Relaxed structures: Fd-3m La2Zr2O7(110) on I-42d CuAlS2(110)

1 cell of La2Zr2O7(110) on 2 of CuAlS2(110), with [1-10] along [1-10]; the film is strained by −2.1% and −3.1% in the plane and +2.3% along its normal. The learned potential PET-MAD placed the film on the substrate, for up to three pairs of terminations. DFT then relaxed up to 6 Å on each side of the interface, with the rest of the substrate held and the rest of the film rigid, and the same atoms of each slab alone.

The interface (20 Al, 20 Cu, 20 La, 70 O, 40 S and 20 Zr atoms), relaxed in r2SCAN+rVV10:
190
Lattice="4.3384 6.0726 0 -8.5 6.0726 0 0 0 53.76" pbc="T T F"
S -7.418 5.329 7.441
S -0.998 5.329 7.441
S -3.199 2.352 7.814
S -5.279 8.424 7.814
Al -1.331 3.421 8.362
Cu -5.635 6.247 8.352
Cu 0.784 6.247 8.352
Al -3.411 9.493 8.362
Cu -1.886 5.835 9.461
Cu -3.966 11.908 9.461
S 0.036 2.184 9.622
Al 2.129 3.019 9.643
S -2.045 8.257 9.622
Al 0.048 9.092 9.643
S -4.165 5.283 9.714
S 2.254 5.283 9.714
Cu -1.04 3.022 11.468
S -7.402 5.323 11.538
S -0.983 5.323 11.538
Al -5.267 6.083 11.509
Al 1.153 6.083 11.509
S -5.289 8.342 11.508
S 1.13 8.342 11.508
Cu -3.121 9.095 11.468
Al 0 0 13.381
S 0.008 2.257 13.406
Cu -4.25 3.036 13.381
Cu 2.169 3.036 13.381
S -4.214 5.333 13.357
S 2.205 5.333 13.357
Al -2.081 6.073 13.381
S -2.073 8.33 13.406
Al -1.04 3.036 15.247
S -1.033 5.293 15.222
Cu -5.29 6.073 15.247
Cu 1.129 6.073 15.247
Al -3.121 9.109 15.247
S -3.114 11.366 15.222
S -3.173 2.297 15.271
S -5.254 8.37 15.271
Cu 0 0 17.113
S 0.036 2.297 17.088
Al -4.25 3.036 17.113
Al 2.169 3.036 17.113
S -4.242 5.293 17.137
S 2.177 5.293 17.137
Cu -2.081 6.073 17.113
S -2.045 8.37 17.088
Cu -1.04 3.036 18.978
S -7.423 5.333 19.003
S -1.004 5.333 19.003
Al -5.29 6.073 18.978
Al 1.129 6.073 18.978
S -5.283 8.33 18.954
S 1.136 8.33 18.954
Cu -3.121 9.109 18.978
S -0.022 2.257 20.837
S -4.203 5.328 20.839
S 2.224 5.33 20.819
Cu -4.215 3.027 20.893
Cu 2.157 3.019 20.911
Al -8.463 6.062 20.85
Al -2.079 6.082 20.852
S -2.045 8.331 20.853
Al -1.22 3.029 22.618
S -7.296 5.259 22.604
S -1.057 5.281 22.706
S -5.153 8.237 22.677
Cu 1.164 5.971 22.786
Al -3.045 9.069 22.75
Cu -5.055 5.905 22.94
S 1.039 8.327 22.855
Al 1.901 3.494 23.655
Cu 4.096 6.191 23.962
S 0.129 2.301 24.301
Cu -2.224 6.027 24.52
S 2.236 5.356 24.713
S -2.197 8.363 24.66
Al -0.073 9.143 24.79
S -4.33 5.274 24.98
O 0.595 8.367 26.206
O -1.248 5.625 26.302
La -1.194 3.112 26.799
Zr 0.625 6.295 26.844
O 0.854 4.315 27.293
O 2.557 6.879 27.369
La -2.825 6.361 27.977
O 0.584 1.796 28.185
O -2.403 4.009 28.559
O -0.044 6.794 28.648
O -2.457 8.462 28.648
O -4.916 10.31 28.554
O -4.986 5.696 28.656
La -0.398 9.363 28.68
Zr 1.817 3.302 28.767
Zr 3.882 6.227 28.778
O 0.825 4.223 30.229
O -7.709 5.71 30.336
O 2.722 6.889 30.264
O -5.831 8.335 30.323
Zr -5.686 6.251 30.535
Zr 0.684 6.324 30.61
La -3.5 9.222 30.567
La -1.588 3.431 30.689
O -5.534 4.223 30.924
O 0.549 8.337 30.912
O -3.757 6.735 30.985
O -1.165 5.775 31.101
O -0.436 2.518 32.556
La 1.737 3.254 32.555
O -2.887 4.268 32.553
O 1.374 5.814 32.554
Zr -2.513 6.292 32.554
La 3.906 6.292 32.555
O -6.399 6.766 32.555
O -2.143 8.318 32.558
Zr -0.344 9.327 32.553
O -4.591 10.068 32.555
O -5.557 4.258 34.176
O -1.284 5.793 34.178
O -3.74 6.79 34.181
O 0.533 8.328 34.178
La -1.474 3.256 34.504
Zr -5.72 6.291 34.505
Zr 0.696 6.292 34.503
La -3.553 9.329 34.505
O 0.862 4.256 34.831
O -7.702 5.799 34.833
O 2.678 6.789 34.83
O -5.886 8.328 34.831
O -0.062 2.246 36.457
Zr 1.737 3.254 36.453
O -2.51 3.996 36.455
O -5.045 5.814 36.454
La -2.513 6.292 36.454
Zr 3.906 6.292 36.453
O 0.02 6.766 36.455
O -2.517 8.59 36.455
La -0.344 9.326 36.455
O -4.967 10.341 36.452
O 0.862 4.258 38.075
O -7.703 5.793 38.077
O 2.679 6.79 38.08
O -5.887 8.328 38.077
La -1.472 3.256 38.404
Zr -5.723 6.292 38.402
Zr 0.699 6.291 38.404
La -3.555 9.329 38.403
O -5.558 4.256 38.73
O -1.282 5.799 38.732
O -3.741 6.789 38.729
O 0.533 8.328 38.731
O -0.436 2.518 40.354
La 1.737 3.254 40.354
O -2.887 4.268 40.352
O 1.374 5.814 40.353
Zr -2.513 6.292 40.353
La 3.906 6.292 40.353
O -6.399 6.766 40.354
O -2.143 8.318 40.356
Zr -0.344 9.327 40.352
O -4.591 10.068 40.354
O -5.537 4.273 41.927
O -1.266 5.777 41.943
O -3.752 6.772 41.929
O 0.549 8.318 41.938
La -1.599 3.343 42.189
Zr 0.664 6.318 42.249
Zr -5.692 6.268 42.404
La -3.514 9.302 42.385
O -7.709 5.769 42.643
O -5.87 8.342 42.638
O 0.809 4.244 42.667
O 2.672 6.852 42.671
Zr 1.748 3.367 44.188
O -4.875 5.689 44.236
Zr 3.804 6.248 44.193
O -0.004 6.799 44.173
O -2.412 8.512 44.21
O -2.274 3.824 44.302
La -2.561 6.281 44.337
O -4.931 10.315 44.327
La -0.353 9.382 44.352
O 0.448 1.886 44.703
O 0.917 4.343 45.771
O 2.613 6.719 45.775
Zr 0.529 6.415 46.021
La -1.298 3.142 46.171
O -1.359 5.674 46.364
O 0.61 8.438 46.373

The strained slab of Fd-3m La2Zr2O7(110) alone (20 La, 70 O and 20 Zr atoms), relaxed in r2SCAN+rVV10:
110
Lattice="4.3384 6.0726 0 -8.5 6.0726 0 0 0 33.6" pbc="T T F"
O -1.345 5.654 6.882
O 0.633 8.426 6.88
La -1.299 3.134 7.082
Zr 0.537 6.405 7.221
O 0.924 4.326 7.471
O 2.628 6.712 7.469
O 0.46 1.873 8.534
La -2.55 6.277 8.908
La -0.345 9.366 8.902
O -4.93 10.309 8.915
O -2.29 3.837 8.955
O -4.876 5.685 9.015
O -2.414 8.512 9.026
Zr 1.76 3.351 9.055
Zr 3.821 6.237 9.052
O 0.004 6.787 9.068
O 0.807 4.23 10.572
O -7.707 5.755 10.612
O 2.681 6.854 10.57
O -5.863 8.339 10.616
Zr -5.685 6.262 10.847
La -3.507 9.293 10.874
Zr 0.675 6.306 11.001
La -1.576 3.327 11.058
O -5.534 4.259 11.315
O -1.257 5.773 11.304
O -3.742 6.769 11.315
O 0.554 8.306 11.307
O -0.426 2.508 12.902
La 1.747 3.245 12.901
O -2.877 4.259 12.899
O 1.384 5.805 12.9
Zr -2.504 6.283 12.9
La 3.916 6.283 12.901
O -6.39 6.757 12.901
O -2.133 8.309 12.904
Zr -0.335 9.318 12.899
O -4.582 10.059 12.901
O -5.548 4.248 14.522
O -1.275 5.784 14.524
O -3.731 6.781 14.527
O 0.542 8.318 14.524
La -1.465 3.247 14.85
Zr 0.706 6.283 14.849
Zr -5.71 6.282 14.85
La -3.544 9.319 14.851
O 0.871 4.247 15.177
O -7.692 5.79 15.179
O 2.688 6.78 15.176
O -5.877 8.319 15.178
O -0.052 2.237 16.803
Zr 1.746 3.245 16.799
O -2.501 3.987 16.8
O -5.035 5.805 16.799
La -2.504 6.283 16.8
Zr 3.915 6.283 16.799
O 0.029 6.757 16.801
O -2.507 8.581 16.801
La -0.334 9.317 16.8
O -4.958 10.332 16.798
O 0.872 4.248 18.421
O -7.694 5.784 18.423
O 2.689 6.781 18.426
O -5.877 8.318 18.423
La -1.463 3.247 18.75
Zr -5.714 6.283 18.748
Zr 0.709 6.282 18.75
La -3.545 9.32 18.749
O -5.548 4.247 19.076
O -1.273 5.79 19.078
O -3.732 6.78 19.075
O 0.543 8.319 19.077
O -0.426 2.508 20.7
La 1.747 3.245 20.7
O -2.877 4.259 20.697
O 1.384 5.805 20.699
Zr -2.504 6.283 20.699
La 3.916 6.283 20.699
O -6.39 6.757 20.7
O -2.133 8.309 20.702
Zr -0.335 9.318 20.698
O -4.582 10.059 20.7
O -5.528 4.264 22.273
O -1.257 5.768 22.289
O -3.743 6.763 22.275
O 0.559 8.309 22.284
La -1.59 3.334 22.535
Zr 0.673 6.309 22.596
La -3.505 9.293 22.731
Zr -5.682 6.259 22.75
O 0.818 4.235 23.013
O -7.699 5.76 22.989
O 2.681 6.843 23.017
O -5.861 8.333 22.984
Zr 1.757 3.358 24.534
Zr 3.814 6.239 24.539
O 0.005 6.79 24.519
O -2.264 3.814 24.648
O -4.866 5.68 24.581
O -2.403 8.503 24.556
La -2.551 6.272 24.683
La -0.344 9.373 24.698
O -4.922 10.305 24.673
O 0.457 1.877 25.049
O 0.927 4.334 26.117
O 2.623 6.71 26.121
Zr 0.538 6.406 26.367
La -1.289 3.133 26.517
O -1.35 5.665 26.71
O 0.62 8.429 26.719
